Relaxed point defects in Sc3Zr6C8 (R3)

Each is one defect in a periodic cell, named by the atoms that it adds and removes. Nearby atoms may have rearranged, and its site needn't be the most stable one. Unless it was free, the lattice is the bulk crystal's, which may come from another functional.

One interstitial He atom (C24HeSc9Zr18, net moment 1.9 μB), relaxed in r2SCAN with the lattice free:
52
Lattice="0.0002 -3.3482 8.1654 -8.6998 -5.0226 -0.0003 8.7001 -5.023 0" pbc="T T T"
He -2.883 -4.993 0.315
Sc -1.014 -8.241 1.433
Sc 1.899 -6.77 1.438
Sc -6.628 -4.986 1.429
Sc 4.965 -4.987 1.442
Sc 1.891 -3.222 1.44
Sc -1.006 -1.749 1.429
Sc -3.927 -6.817 1.472
Sc -0.78 -4.987 1.47
Sc -3.941 -3.173 1.468
C -1.899 -10.023 2.74
C -4.836 -8.361 2.744
C 0.968 -8.35 2.743
C -7.717 -6.651 2.745
C -1.92 -6.642 2.729
C 3.88 -6.64 2.748
C -4.793 -5.003 2.732
C 1.01 -5 2.749
C -1.933 -3.333 2.733
Zr 0.022 -10.016 3.977
Zr -5.791 -6.659 4.033
Zr 0.025 -6.673 4.034
Zr 5.817 -6.669 4.034
Zr -2.884 -4.988 3.974
Zr 2.914 -4.997 3.993
Zr -2.88 -8.345 4.12
Zr 2.913 -8.341 4.124
Zr 0.019 -3.314 4.109
C -0.946 -11.709 5.479
C -3.834 -10.004 5.49
C 1.964 -10.01 5.483
C -6.767 -8.334 5.48
C -0.967 -8.333 5.489
C 4.84 -8.335 5.485
C -3.846 -6.686 5.49
C 1.95 -6.68 5.484
C -0.935 -4.98 5.48
Zr -1.823 -10.173 6.727
Zr -4.997 -8.342 6.725
Zr -1.827 -6.508 6.723
Zr 1.053 -11.566 6.768
Zr 3.957 -10.138 6.761
Zr 0.84 -8.344 6.766
Zr 6.642 -8.344 6.765
Zr 3.955 -6.543 6.766
Zr 1.056 -5.115 6.768
C -2.879 -11.68 8.121
C -5.777 -10.008 8.112
C 0.01 -10.013 8.11
C -5.777 -6.673 8.126
C 0.009 -6.669 8.123
C -2.881 -5.003 8.111
